Relaxed point defects in SrV2O6 (C2/m)

Each is one defect in a periodic cell, named by the atoms that it adds and removes. Nearby atoms may have rearranged, and its site needn't be the most stable one. Unless it was free, the lattice is the bulk crystal's, which may come from another functional.

One O vacancy (O35Sr6V12, charge +2), loosely relaxed in r2SCAN:
53
Lattice="-3.5532 5.5567 -7.1099 -3.5532 -5.5567 -7.1099 -10.5363 0 -0.0594" pbc="T T T"
O -10.973 -0.001 -13.339
O -8.499 0 -12.22
V -10.11 -0.001 -11.884
O -10.431 -1.864 -11.46
O -10.433 1.861 -11.461
O -14.951 0.003 -11.313
O -5.899 -1.636 -10.029
O -10.731 -0.002 -10.037
O -5.901 1.639 -10.029
V -5.292 0.002 -9.721
V -10.999 -1.86 -9.566
V -11.001 1.856 -9.566
O -7.533 -3.682 -9.167
O -12.594 -1.875 -9.173
O -12.595 1.872 -9.173
O -7.534 3.689 -9.168
O -4.404 0.002 -8.346
O -5.001 -3.483 -8.157
O -5.002 3.485 -8.157
O -10.088 -1.809 -8.141
O -10.089 1.805 -8.14
Sr -8.82 -3.696 -7.089
Sr -13.916 -1.909 -7.075
Sr -13.917 1.913 -7.074
Sr -8.819 3.693 -7.089
Sr -9.052 -0.002 -6.814
O -12.731 -3.932 -6.152
O -7.478 -1.801 -6.205
O -12.616 0.002 -6.178
O -7.479 1.799 -6.204
O -12.734 3.937 -6.15
O -10.319 -3.302 -5.166
O -10.32 3.307 -5.165
O -4.986 -1.804 -5.146
O -4.986 1.799 -5.146
V -11.854 -3.656 -4.772
V -6.583 -1.837 -4.767
O -10.348 0.002 -4.757
V -6.583 1.834 -4.766
V -11.855 3.661 -4.771
V -11.962 0.002 -4.631
O -12.372 -1.89 -4.303
O -6.921 -0.001 -4.308
O -12.374 1.893 -4.305
O -7.153 -1.854 -2.876
O -7.153 1.85 -2.876
O -2.051 0.002 -2.702
V -2.404 -1.872 -2.412
V -7.458 -0.002 -2.408
V -2.403 1.877 -2.412
O -9.05 -0.001 -2.011
O -6.556 -0.002 -0.982
Sr -0.252 0.002 -0.217

One O vacancy (O35Sr6V12, charge +1, atomic moments summing to 0.9 μB), loosely relaxed in r2SCAN:
53
Lattice="-3.5532 5.5567 -7.1099 -3.5532 -5.5567 -7.1099 -10.5363 0 -0.0594" pbc="T T T"
O -11.02 -0.001 -13.339
O -8.536 0 -12.234
V -15.444 -1.852 -11.892
V -10.143 -0.001 -11.896
O -10.456 -1.866 -11.473
O -10.456 1.865 -11.476
O -15.167 0 -11.359
O -10.751 -0.001 -10.052
O -5.875 -1.749 -10.043
O -5.726 1.772 -10.039
V -10.996 -1.859 -9.574
V -5.376 -0.067 -9.593
V -10.992 1.857 -9.575
V -5.889 3.621 -9.522
O -12.58 -1.88 -9.158
O -12.575 1.883 -9.159
O -7.486 -3.758 -9.119
O -7.461 3.691 -9.115
O -4.933 -3.498 -8.169
O -10.06 -1.795 -8.166
O -4.499 0.013 -8.184
O -10.056 1.792 -8.167
O -4.922 3.543 -8.143
Sr -8.849 -3.693 -7.09
Sr -13.924 1.895 -7.074
Sr -8.841 3.693 -7.102
Sr -13.903 -1.872 -7.049
Sr -9.103 0 -6.78
O -12.48 0.025 -6.255
O -12.763 -3.9 -6.167
O -7.505 -1.795 -6.211
O -7.509 1.796 -6.207
O -12.767 3.914 -6.185
O -5.013 1.794 -5.153
O -10.34 3.35 -5.158
O -10.316 -3.346 -5.132
O -5.012 -1.797 -5.15
V -11.879 -3.665 -4.763
V -6.606 -1.835 -4.776
V -6.606 1.834 -4.775
V -11.919 0.014 -4.657
O -10.292 0.013 -4.697
O -12.389 -1.839 -4.37
O -6.948 -0.001 -4.321
O -12.383 1.868 -4.341
O -7.138 -1.852 -2.876
O -7.143 1.85 -2.875
O -1.995 -0.005 -2.73
V -7.457 -0.002 -2.417
V -2.36 1.843 -2.414
O -9.046 -0.003 -2.035
O -6.57 -0.002 -0.982
Sr -0.216 0.023 -0.206

One V vacancy (O36Sr6V11, charge -3), loosely relaxed in r2SCAN:
53
Lattice="-3.5532 5.5567 -7.1099 -3.5532 -5.5567 -7.1099 -10.5363 0 -0.0594" pbc="T T T"
Sr -7.01 0.009 -13.987
O -11.106 0.002 -13.389
O -8.702 -0.002 -12.121
V -15.531 -1.797 -11.961
O -15.886 0.009 -11.918
V -10.325 -0.008 -11.887
O -10.668 -1.83 -11.448
O -10.668 1.825 -11.437
O -5.286 -1.978 -10.05
O -10.969 -0.004 -10.033
O -5.287 1.992 -10.05
V -11.029 -1.848 -9.559
V -11.028 1.835 -9.546
O -7.287 -3.7 -9.213
O -7.292 3.713 -9.215
O -12.546 -1.93 -8.943
O -12.546 1.915 -8.931
O -9.865 -1.732 -8.333
O -9.864 1.719 -8.32
O -4.777 -3.858 -8.178
O -4.782 3.872 -8.176
O -5.795 0.019 -7.625
Sr -8.831 -3.701 -7.263
Sr -8.83 3.698 -7.261
Sr -3.965 -1.76 -7.241
Sr -8.377 -0.006 -7.204
Sr -3.963 1.778 -7.234
O -12.973 0.006 -6.354
O -13.001 -3.442 -6.198
O -7.434 -2.028 -6.232
O -7.449 2.02 -6.23
O -12.997 3.459 -6.199
O -5.627 0.02 -6.145
O -10.326 0.002 -5.574
O -10.391 -3.727 -5.336
O -10.389 3.745 -5.334
V -11.905 0.006 -5.024
V -11.98 -3.745 -4.851
O -4.984 -2.223 -4.94
O -4.985 2.229 -4.936
V -6.56 -1.824 -4.789
V -6.551 1.785 -4.807
O -12.117 -1.761 -4.472
O -12.112 1.775 -4.473
O -6.986 -0.017 -4.275
O -1.903 0.007 -3.032
O -7.176 -1.857 -2.882
O -7.174 1.841 -2.905
V -2.126 -1.823 -2.517
V -2.122 1.835 -2.518
V -7.527 -0.005 -2.432
O -9.11 -0.002 -2.031
O -6.612 -0.001 -1.013

One V vacancy (O36Sr6V11, charge -2, atomic moments summing to 0.9 μB), loosely relaxed in r2SCAN:
53
Lattice="-3.5532 5.5567 -7.1099 -3.5532 -5.5567 -7.1099 -10.5363 0 -0.0594" pbc="T T T"
Sr -17.45 0.003 -14.066
O -11.074 -0.001 -13.27
O -8.594 -0.002 -12.146
V -15.498 -1.805 -11.904
V -15.498 1.817 -11.906
O -15.839 0.004 -11.837
V -10.193 0 -11.834
O -10.432 -1.838 -11.352
O -10.431 1.84 -11.355
O -5.157 -2.019 -9.971
O -10.849 0.001 -9.993
O -5.165 2.019 -9.97
V -10.968 -1.833 -9.488
V -10.966 1.834 -9.49
O -7.312 -3.603 -9.187
O -7.312 3.61 -9.183
O -12.523 -1.892 -8.996
O -12.522 1.894 -8.997
O -6.254 -0.018 -8.451
O -9.91 -1.737 -8.184
O -9.907 1.735 -8.188
O -4.814 -3.913 -8.12
O -4.812 3.915 -8.12
Sr -3.869 -1.83 -7.338
Sr -3.861 1.839 -7.331
Sr -8.829 -3.725 -7.24
O -5.745 0.01 -7.196
Sr -8.834 3.724 -7.239
Sr -8.468 0.001 -7.075
O -13.068 -0.001 -6.319
O -12.975 -3.453 -6.156
O -12.974 3.462 -6.154
O -7.522 -2.013 -6.112
O -7.529 2.015 -6.106
O -10.418 0.001 -5.521
O -10.36 -3.71 -5.29
O -10.361 3.721 -5.288
O -5.035 -1.857 -5.083
O -5.037 1.861 -5.083
V -11.994 0.002 -4.983
V -6.614 -1.873 -4.702
V -6.617 1.878 -4.7
O -12.181 -1.77 -4.428
O -7.01 0.001 -4.351
O -12.183 1.772 -4.431
O -1.984 0.001 -2.986
O -7.135 -1.847 -2.812
O -7.138 1.848 -2.811
V -2.142 -1.828 -2.468
V -2.141 1.828 -2.471
V -7.52 -0.002 -2.434
O -9.111 -0.003 -2.101
O -6.681 0 -0.968

One interstitial O atom (O37Sr6V12, charge -2), loosely relaxed in r2SCAN:
55
Lattice="-3.5532 5.5567 -7.1099 -3.5532 -5.5567 -7.1099 -10.5363 0 -0.0594" pbc="T T T"
Sr -7.125 0.031 -14.172
O -11.228 0.114 -13.462
O -8.772 -0.027 -12.306
O -13.863 1.446 -12.179
V -10.38 0.043 -12.014
V -15.426 1.765 -11.754
V -15.458 -1.817 -11.698
O -10.766 -1.829 -11.675
O -10.6 1.883 -11.524
O -15.898 0 -11.292
O -11.061 0.039 -10.187
O -5.511 1.847 -9.857
V -11.048 -1.824 -9.745
O -5.249 -1.737 -9.64
V -11.178 1.87 -9.625
V -5.742 0.023 -9.311
V -5.693 3.702 -9.309
O -7.396 -3.739 -9.06
O -12.712 1.91 -9.056
O -7.355 -0.005 -9.041
O -7.29 3.635 -8.89
O -12.402 -1.878 -8.821
O -9.664 -1.789 -8.839
O -10.144 1.835 -8.298
O -4.863 -3.746 -8.044
O -4.759 3.595 -7.907
O -4.889 0.237 -7.845
Sr -9.093 -3.588 -7.212
Sr -3.745 -1.821 -7.21
Sr -8.858 -0.027 -7.176
Sr -9.011 3.711 -7.048
Sr -13.869 1.861 -6.751
O -7.414 -1.895 -6.354
O -10.528 -1.693 -6.407
O -7.523 1.845 -6.378
O -12.794 -0.2 -6.163
O -12.631 3.886 -6.143
O -12.866 -3.635 -6.011
V -11.374 -0.698 -5.351
O -5.051 -1.847 -5.053
O -10.279 0.539 -5.135
O -5.155 1.921 -5.043
V -6.774 1.848 -4.877
O -10.279 3.669 -4.868
V -6.673 -1.857 -4.847
O -7.069 -0.013 -4.464
O -12.57 2.095 -4.238
O -11.768 -1.958 -4.058
O -7.427 1.843 -3.052
O -7.374 -1.842 -2.997
O -1.991 -0.069 -2.597
V -7.635 0.005 -2.558
V -2.261 1.689 -2.364
O -9.204 -0.025 -2.107
O -6.685 0.006 -1.162

One interstitial O atom (O37Sr6V12, charge -1, atomic moments summing to 0.9 μB), loosely relaxed in r2SCAN:
55
Lattice="-3.5532 5.5567 -7.1099 -3.5532 -5.5567 -7.1099 -10.5363 0 -0.0594" pbc="T T T"
O -11.168 0.158 -13.434
O -8.712 0.107 -12.277
O -13.884 1.419 -12.226
V -10.322 0.138 -11.982
V -15.407 -1.93 -11.793
V -15.455 1.636 -11.79
O -10.637 -1.729 -11.594
O -10.586 1.983 -11.509
O -15.893 -0.142 -11.353
O -11.018 0.132 -10.153
O -5.578 1.702 -9.881
O -5.399 -1.958 -9.811
V -11.033 -1.719 -9.679
V -11.158 1.966 -9.615
V -5.789 -0.127 -9.386
V -5.736 3.604 -9.373
O -7.37 -3.871 -9.132
O -12.719 2.011 -9.124
O -7.374 -0.139 -8.997
O -7.342 3.604 -9.012
O -12.438 -1.779 -8.827
O -9.722 -1.696 -8.667
O -10.18 1.893 -8.242
O -4.903 -3.888 -8.041
O -4.851 -0.003 -7.977
O -4.842 3.515 -7.945
Sr -9.004 -3.505 -7.157
Sr -3.733 -1.998 -7.154
Sr -8.991 3.834 -7.168
Sr -8.852 0.107 -7.094
Sr -3.567 5.438 -7.063
Sr -13.958 1.728 -6.931
O -7.399 -1.787 -6.321
O -7.548 1.99 -6.327
O -12.645 3.687 -6.197
O -12.862 -3.756 -6.064
O -10.46 -1.496 -6.144
O -12.873 -0.294 -6.098
V -11.516 -0.654 -5.166
O -5.126 1.949 -5.091
O -5.038 -1.725 -5.029
O -10.237 3.698 -4.969
O -10.505 0.735 -4.892
V -6.657 -1.741 -4.811
V -6.742 1.973 -4.849
O -7.112 0.097 -4.451
O -12.301 1.855 -4.337
O -11.86 -2.111 -4.09
O -7.389 1.953 -3.022
O -7.298 -1.736 -2.94
O -1.925 -0.177 -2.746
V -7.614 0.12 -2.528
V -2.223 1.593 -2.388
O -9.189 0.067 -2.094
O -6.678 0.154 -1.124

One interstitial V atom (O36Sr6V13, charge +5), loosely relaxed in r2SCAN:
55
Lattice="-3.5532 5.5567 -7.1099 -3.5532 -5.5567 -7.1099 -10.5363 0 -0.0594" pbc="T T T"
O -10.83 0.093 -12.907
O -8.18 0.465 -12.029
V -9.917 -0.075 -11.557
O -15.568 0.027 -11.382
O -9.85 -1.798 -11.268
V -7.882 1.844 -10.921
O -9.763 1.846 -10.821
O -6.131 1.857 -10.452
O -5.964 -1.813 -10.09
O -10.896 -0.012 -9.989
V -6.043 -0.075 -9.728
O -7.731 0.394 -9.461
O -7.735 3.324 -9.462
V -10.925 -1.905 -9.446
V -11.108 1.846 -9.357
O -7.665 -3.69 -9.252
O -12.728 1.842 -9.218
O -12.513 -1.999 -9.129
O -5.19 0.094 -8.318
O -5.199 3.62 -8.317
O -5.153 -3.695 -8.236
O -10.063 -1.81 -8.025
O -10.345 1.848 -7.885
Sr -14.183 -1.849 -7.409
Sr -3.611 1.862 -7.208
Sr -8.72 -3.71 -7.075
Sr -8.723 0.03 -7.007
Sr -8.715 3.657 -7.007
O -12.696 -3.702 -6.335
O -12.876 -0.071 -6.255
O -12.876 3.794 -6.252
O -7.229 1.842 -5.979
O -7.272 -1.954 -5.799
O -10.193 -3.688 -5.193
O -10.379 0.072 -5.236
O -10.377 3.638 -5.241
O -4.679 1.844 -5.038
V -11.796 -3.698 -4.932
O -4.627 -2.329 -4.919
V -11.961 0.025 -4.86
V -11.957 3.688 -4.86
V -6.25 1.842 -4.62
V -6.361 -1.793 -4.447
O -12.241 1.857 -4.354
O -12.028 -1.869 -4.276
O -6.293 -0.07 -4.153
O -2.414 -0.025 -2.978
O -7.348 -1.855 -2.88
O -7.051 1.844 -2.866
V -2.5 -1.766 -2.617
V -2.529 1.857 -2.531
V -7.368 0.035 -2.332
O -8.953 0.132 -2.007
O -6.497 -0.058 -0.918
Sr -10.638 0.012 -0.303

One interstitial V atom (O36Sr6V13, charge +4, atomic moments summing to 1 μB), loosely relaxed in r2SCAN:
55
Lattice="-3.5532 5.5567 -7.1099 -3.5532 -5.5567 -7.1099 -10.5363 0 -0.0594" pbc="T T T"
O -10.861 0.061 -12.957
O -8.242 0.439 -12.049
V -9.928 -0.064 -11.603
O -15.605 0.013 -11.41
O -9.885 -1.807 -11.266
O -9.848 1.848 -10.922
V -7.878 1.841 -10.87
O -6.011 1.855 -10.332
O -5.93 -1.814 -10.091
O -10.852 -0.018 -9.976
V -6.02 -0.058 -9.704
V -10.904 -1.896 -9.439
O -7.697 0.379 -9.438
V -11.059 1.847 -9.377
O -7.707 3.328 -9.448
O -7.649 -3.693 -9.248
O -12.681 1.843 -9.208
O -12.488 -1.977 -9.08
O -5.167 0.068 -8.284
O -5.179 3.645 -8.287
O -5.134 -3.699 -8.243
O -10.015 -1.817 -8.031
O -10.263 1.848 -7.916
Sr -3.669 -1.853 -7.312
Sr -3.617 1.861 -7.234
Sr -8.7 -3.708 -7.055
Sr -8.711 0.026 -7
Sr -8.705 3.666 -7.005
O -12.814 -3.704 -6.271
O -12.89 -0.056 -6.271
O -12.893 3.777 -6.266
O -7.249 1.847 -5.979
O -7.307 -1.918 -5.853
O -10.392 3.645 -5.251
O -10.251 -3.693 -5.228
O -10.394 0.065 -5.243
O -4.694 1.846 -5.058
V -11.846 -3.7 -4.907
O -4.695 -2.298 -4.946
V -11.979 0.024 -4.871
V -11.975 3.688 -4.87
V -6.262 1.843 -4.622
V -6.372 -1.801 -4.499
O -12.247 1.856 -4.369
O -12.064 -1.857 -4.304
O -6.333 -0.056 -4.153
O -2.384 -0.028 -2.984
O -7.303 -1.847 -2.868
O -7.059 1.846 -2.857
V -2.478 -1.787 -2.599
V -2.513 1.856 -2.535
V -7.348 0.029 -2.328
O -8.931 0.113 -1.964
O -6.452 -0.047 -0.924
Sr -0.12 0.013 -0.211

O in place of one Sr atom (O37Sr5V12, charge +2), loosely relaxed in r2SCAN:
54
Lattice="-3.5532 5.5567 -7.1099 -3.5532 -5.5567 -7.1099 -10.5363 0 -0.0594" pbc="T T T"
O -16.783 -0.014 -13.91
O -10.917 0.008 -13.216
O -8.445 0.011 -12.079
V -15.429 -1.825 -11.783
V -10.04 0.01 -11.759
V -15.431 1.812 -11.774
O -15.766 -0.01 -11.389
O -10.394 -1.843 -11.331
O -10.397 1.86 -11.33
O -5.332 -1.895 -9.918
O -10.618 0.008 -9.851
O -5.328 1.875 -9.909
V -10.98 -1.846 -9.454
V -10.978 1.865 -9.451
V -5.729 -0.015 -9.442
O -7.512 3.598 -9.256
O -7.503 -3.625 -9.24
O -12.584 -1.866 -9.141
O -7.32 -0.009 -9.127
O -12.582 1.882 -9.138
O -5.1 -3.909 -8.243
O -5.124 3.892 -8.229
O -10.137 -1.898 -7.989
O -4.887 -0.012 -8.005
O -10.137 1.911 -7.985
Sr -3.684 -2.109 -7.221
Sr -3.691 2.093 -7.226
Sr -8.708 -3.701 -7.067
Sr -8.808 0.007 -7.104
Sr -8.702 3.719 -7.079
O -12.965 -0.007 -6.49
O -12.649 -4.389 -6.434
O -12.646 4.358 -6.439
O -7.477 -1.827 -6.072
O -7.47 1.844 -6.078
O -10.532 -0.012 -5.299
O -4.961 -1.875 -5.098
V -12.136 0 -5.053
O -4.958 1.891 -5.094
O -10.304 -3.696 -4.969
O -10.301 3.686 -4.978
O -12.447 -2.044 -4.75
V -6.538 -1.844 -4.664
V -6.537 1.863 -4.666
O -12.441 2.02 -4.744
O -6.815 0.009 -4.225
O -2.224 -0.013 -3.204
O -7.104 -1.829 -2.772
O -7.108 1.846 -2.774
V -2.38 -1.808 -2.533
V -2.375 1.787 -2.536
V -7.446 0.007 -2.355
O -9.056 0.009 -2.08
O -6.681 0.01 -0.825

O in place of one Sr atom (O37Sr5V12, charge -2), relaxed in r2SCAN:
54
Lattice="-3.5532 5.5567 -7.1099 -3.5532 -5.5567 -7.1099 -10.5363 0 -0.0594" pbc="T T T"
O -10.987 0.007 -13.24
O -8.501 -0.081 -12.145
V -15.326 -1.757 -11.925
V -10.07 -0.053 -11.809
O -10.426 -1.918 -11.379
O -15.507 0.1 -11.407
O -10.36 1.805 -11.348
O -5.546 -1.752 -10.023
O -10.629 -0.057 -9.903
O -5.397 1.952 -9.937
V -5.807 -3.622 -9.513
V -10.998 -1.905 -9.507
V -5.661 0.059 -9.501
V -10.954 1.801 -9.476
O -12.604 -1.874 -9.207
O -7.411 -3.588 -9.101
O -12.535 1.759 -9.052
O -7.241 0.146 -9.03
O -4.921 -3.551 -8.128
O -4.686 0.011 -8.132
O -10.004 1.848 -8.082
O -10.165 -1.906 -8.034
O -5.206 4.316 -7.988
O -5.933 3.083 -7.717
Sr -3.654 2.148 -7.177
Sr -8.551 3.652 -7.153
Sr -8.859 -3.775 -7.075
Sr -13.958 -1.958 -7.112
Sr -8.822 -0.075 -7.134
O -12.373 -3.609 -6.257
O -12.91 0.153 -6.188
O -12.67 3.746 -6.193
O -7.535 -1.897 -6.091
O -7.575 1.702 -6.012
O -5.012 -1.903 -5.163
O -10.366 -0.031 -5.217
O -10.171 3.75 -5.224
O -5.007 1.79 -5.102
O -10.068 -3.495 -4.922
V -11.952 0.11 -4.798
V -11.702 -3.624 -4.743
V -6.581 -1.913 -4.7
V -6.582 1.767 -4.653
O -12.282 -1.775 -4.341
O -12.055 1.935 -4.314
O -6.816 -0.074 -4.204
O -2.035 0.095 -2.906
O -7.186 -1.931 -2.825
O -7.115 1.798 -2.774
V -2.408 -1.779 -2.464
O -4.033 -1.654 -2.431
V -7.438 -0.083 -2.33
O -9.01 -0.06 -1.999
O -6.516 -0.121 -0.905

O in place of one Sr atom (O37Sr5V12, charge -4), relaxed in r2SCAN:
54
Lattice="-3.5532 5.5567 -7.1099 -3.5532 -5.5567 -7.1099 -10.5363 0 -0.0594" pbc="T T T"
O -11.024 -0.042 -13.331
O -8.574 -0.165 -12.122
O -13.401 1.784 -11.963
V -10.148 -0.041 -11.859
V -15.051 1.886 -11.792
O -15.527 0.03 -11.473
O -10.536 -1.898 -11.418
O -10.376 1.829 -11.419
O -5.822 -1.794 -10.161
O -10.72 -0.022 -9.963
O -5.439 1.853 -9.973
V -5.753 0.013 -9.569
V -11.044 -1.88 -9.537
V -10.989 1.818 -9.539
V -5.782 3.723 -9.457
O -7.419 3.616 -9.185
O -12.629 -1.806 -9.137
O -7.324 0.148 -9.053
O -12.581 1.84 -9.136
O -4.748 -0.118 -8.224
O -5.638 -3.371 -8.085
O -10.073 -1.883 -8.139
O -10.082 1.815 -8.104
O -5.014 3.606 -8.005
O -14.104 -4.63 -7.214
Sr -8.787 -3.751 -7.152
Sr -14.077 1.866 -7.169
Sr -3.572 -2.39 -7.127
Sr -8.825 -0.037 -7.138
Sr -8.823 3.691 -7.136
O -12.613 3.62 -6.287
O -12.066 -3.368 -6.197
O -7.571 1.814 -6.163
O -7.553 -1.869 -6.136
O -12.889 -0.129 -6.067
O -10.32 0.155 -5.221
O -5.061 1.838 -5.165
O -5.002 -1.812 -5.139
O -10.22 3.611 -5.084
V -11.858 3.728 -4.827
V -6.587 -1.878 -4.737
V -11.893 0.013 -4.716
V -6.647 1.815 -4.74
O -6.906 -0.026 -4.31
O -12.223 1.854 -4.327
O -11.817 -1.792 -4.122
O -7.086 -1.898 -2.853
O -7.266 1.827 -2.864
O -2.117 0.03 -2.812
V -2.61 1.88 -2.508
V -7.48 -0.038 -2.412
O -4.261 1.772 -2.372
O -9.053 -0.178 -2.146
O -6.601 -0.03 -0.941

O in place of one Sr atom (O37Sr5V12, charge +1, atomic moments summing to 0.9 μB), loosely relaxed in r2SCAN:
54
Lattice="-3.5532 5.5567 -7.1099 -3.5532 -5.5567 -7.1099 -10.5363 0 -0.0594" pbc="T T T"
O -16.834 -0.007 -13.822
O -10.975 0.006 -13.219
O -8.493 0.009 -12.091
V -15.427 -1.825 -11.792
V -10.075 0.007 -11.771
V -15.428 1.814 -11.79
O -15.723 -0.008 -11.38
O -10.425 -1.851 -11.337
O -10.428 1.864 -11.338
O -5.324 -1.895 -9.919
O -5.323 1.879 -9.917
O -10.629 0.006 -9.846
V -10.984 -1.857 -9.457
V -10.985 1.868 -9.456
V -5.699 -0.01 -9.44
O -7.487 -3.604 -9.238
O -7.491 3.585 -9.245
O -12.595 -1.876 -9.146
O -7.282 -0.009 -9.089
O -12.595 1.887 -9.145
O -5.078 -3.904 -8.246
O -5.088 3.89 -8.24
O -10.151 -1.902 -7.981
O -4.824 -0.01 -8.024
O -10.151 1.912 -7.979
Sr -3.654 -2.127 -7.21
Sr -3.66 2.111 -7.214
Sr -8.722 -3.721 -7.074
Sr -8.835 0.006 -7.116
Sr -8.72 3.732 -7.079
O -12.967 -0.005 -6.489
O -12.653 -4.385 -6.413
O -12.652 4.368 -6.414
O -7.507 -1.821 -6.078
O -7.506 1.834 -6.079
O -10.534 -0.008 -5.284
O -4.978 -1.897 -5.127
V -12.14 -0.001 -5.053
O -4.976 1.908 -5.125
O -10.298 -3.673 -4.973
O -10.297 3.661 -4.975
O -12.451 -2.032 -4.743
V -6.556 -1.847 -4.675
V -6.555 1.861 -4.676
O -12.448 2.015 -4.741
O -6.79 0.007 -4.223
O -2.224 -0.009 -3.201
O -7.087 -1.845 -2.782
O -7.088 1.856 -2.783
V -2.366 -1.809 -2.532
V -2.363 1.793 -2.534
V -7.429 0.006 -2.346
O -9.024 0.007 -2.096
O -6.628 0.006 -0.833

O in place of one Sr atom (O37Sr5V12, charge -1, atomic moments summing to 0.8 μB), loosely relaxed in r2SCAN:
54
Lattice="-3.5532 5.5567 -7.1099 -3.5532 -5.5567 -7.1099 -10.5363 0 -0.0594" pbc="T T T"
O -11.06 -0.072 -13.374
O -8.624 0.016 -12.181
V -15.312 -1.758 -11.855
V -10.204 -0.019 -11.897
V -15.184 1.888 -11.777
O -10.456 -1.883 -11.417
O -10.53 1.846 -11.446
O -15.378 0.068 -11.281
O -10.865 -0.014 -10.025
O -5.461 -1.814 -9.945
O -5.305 1.937 -9.828
V -5.905 -3.646 -9.552
V -11.071 -1.872 -9.557
V -11.086 1.826 -9.555
V -5.559 0.042 -9.391
O -7.528 -3.636 -9.313
O -7.332 3.766 -9.303
O -12.651 -1.899 -9.127
O -12.657 1.901 -9.088
O -7.146 0.115 -8.973
O -10.109 -1.841 -8.167
O -10.138 1.768 -8.15
O -5.198 -3.666 -8.061
O -4.618 -0.002 -8.003
O -4.953 4.511 -7.825
O -5.274 3.231 -7.653
Sr -8.812 -3.738 -7.182
Sr -8.929 3.698 -7.217
Sr -3.559 -2.157 -7.061
Sr -8.784 -0.027 -7.105
Sr -13.771 1.86 -6.847
O -7.458 -1.89 -6.23
O -12.709 -0.198 -6.186
O -7.532 1.899 -6.213
O -12.597 3.9 -6.163
O -12.47 -3.643 -6.084
O -5.031 -1.845 -5.055
O -10.245 0.1 -5.097
O -5.068 1.758 -5.108
O -10.159 3.609 -5.096
O -10.029 -3.539 -5.025
V -6.637 -1.87 -4.751
V -11.847 0.057 -4.757
V -6.665 1.829 -4.76
O -12.281 1.888 -4.47
O -7.04 -0.026 -4.358
O -12.055 -1.806 -4.19
O -7.173 -1.883 -2.851
O -1.981 0.074 -2.888
O -7.261 1.832 -2.891
V -2.179 -1.773 -2.378
V -7.566 -0.021 -2.432
O -9.133 -0.068 -2.076
O -6.648 0.012 -0.996

O in place of one Sr atom (O37Sr5V12, charge -3, atomic moments summing to 0.8 μB), loosely relaxed in r2SCAN:
54
Lattice="-3.5532 5.5567 -7.1099 -3.5532 -5.5567 -7.1099 -10.5363 0 -0.0594" pbc="T T T"
O -11.007 -0.049 -13.33
O -8.56 -0.14 -12.113
V -15.373 -1.833 -11.919
V -10.136 -0.05 -11.859
V -15.106 1.885 -11.806
O -15.519 0.029 -11.456
O -10.511 -1.903 -11.419
O -10.4 1.819 -11.419
O -5.737 -1.806 -10.113
O -10.711 -0.034 -9.96
O -5.447 1.851 -9.966
V -11.033 -1.888 -9.539
V -5.728 0.014 -9.546
V -10.996 1.812 -9.542
O -12.587 1.826 -9.152
O -7.451 3.618 -9.204
O -12.617 -1.823 -9.147
O -7.3 0.113 -9.045
O -4.732 -0.093 -8.193
O -5.597 -3.423 -8.059
O -10.091 -1.896 -8.129
O -10.102 1.809 -8.103
O -5.061 3.62 -8.008
O -14.13 -4.627 -7.295
Sr -8.765 -3.756 -7.157
Sr -14.072 1.928 -7.169
Sr -3.58 -2.254 -7.132
Sr -8.828 -0.041 -7.138
Sr -8.828 3.687 -7.134
O -12.56 3.635 -6.279
O -12.167 -3.431 -6.199
O -7.56 1.808 -6.158
O -7.531 -1.871 -6.138
O -12.906 -0.109 -6.091
O -10.343 0.123 -5.229
O -5.057 1.824 -5.161
O -5.008 -1.836 -5.119
O -10.185 3.614 -5.053
O -9.91 -3.722 -4.898
V -6.592 -1.888 -4.728
V -11.916 0.011 -4.734
V -6.639 1.809 -4.737
O -6.902 -0.036 -4.306
O -12.214 1.853 -4.327
O -11.892 -1.802 -4.159
O -7.246 1.821 -2.865
O -7.096 -1.904 -2.846
O -2.124 0.032 -2.822
V -2.561 1.881 -2.491
V -2.264 -1.835 -2.357
V -7.481 -0.044 -2.411
O -4.21 1.825 -2.362
O -9.055 -0.169 -2.157
O -6.607 -0.026 -0.94

O in place of one V atom (O37Sr6V11, charge +1), loosely relaxed in r2SCAN:
54
Lattice="-3.5532 5.5567 -7.1099 -3.5532 -5.5567 -7.1099 -10.5363 0 -0.0594" pbc="T T T"
O -10.974 0.195 -13.411
O -8.583 0.245 -12.135
O -13.733 1.589 -12.128
V -10.199 0.224 -11.91
V -15.301 1.414 -11.704
O -10.477 -1.623 -11.454
O -15.562 -0.392 -11.515
O -10.549 2.104 -11.519
O -15.08 -2.943 -10.35
O -10.879 0.228 -10.08
O -5.08 1.747 -9.827
V -11.063 -1.603 -9.552
V -11.059 2.088 -9.611
V -5.692 3.416 -9.519
O -7.312 3.284 -9.403
O -7.296 -0.411 -9.128
O -12.624 2.121 -9.139
O -7.215 -3.539 -9.04
O -12.616 -1.594 -8.983
O -6.112 -0.773 -8.885
O -10.051 2.014 -8.264
O -10.023 -1.569 -8.214
O -5.042 3.648 -7.971
O -4.867 -3.816 -7.798
O -5.628 -0.396 -7.747
Sr -8.657 3.939 -7.486
Sr -3.747 1.675 -7.334
Sr -8.859 -3.48 -7.074
Sr -8.918 0.3 -6.94
Sr -3.519 5.345 -6.95
Sr -13.871 -2.088 -6.843
O -12.744 3.412 -6.404
O -7.489 -1.602 -6.277
O -7.436 2.116 -6.283
O -12.873 0.063 -6.063
O -12.71 -3.968 -5.991
O -10.173 3.459 -5.601
O -5.047 -1.533 -5.085
O -5.028 2.012 -5.134
V -11.713 3.566 -5.075
O -10.348 -0.068 -5.017
V -6.65 -1.593 -4.788
V -6.628 2.105 -4.804
V -11.939 -0.248 -4.683
O -12.18 -1.985 -4.41
O -7.065 0.247 -4.392
O -12.287 1.865 -4.301
O -7.193 -1.605 -2.916
O -7.286 2.102 -2.919
O -1.931 -0.153 -2.748
V -7.537 0.256 -2.465
V -2.118 1.546 -2.137
O -9.097 0.216 -1.964
O -6.532 0.261 -1.106
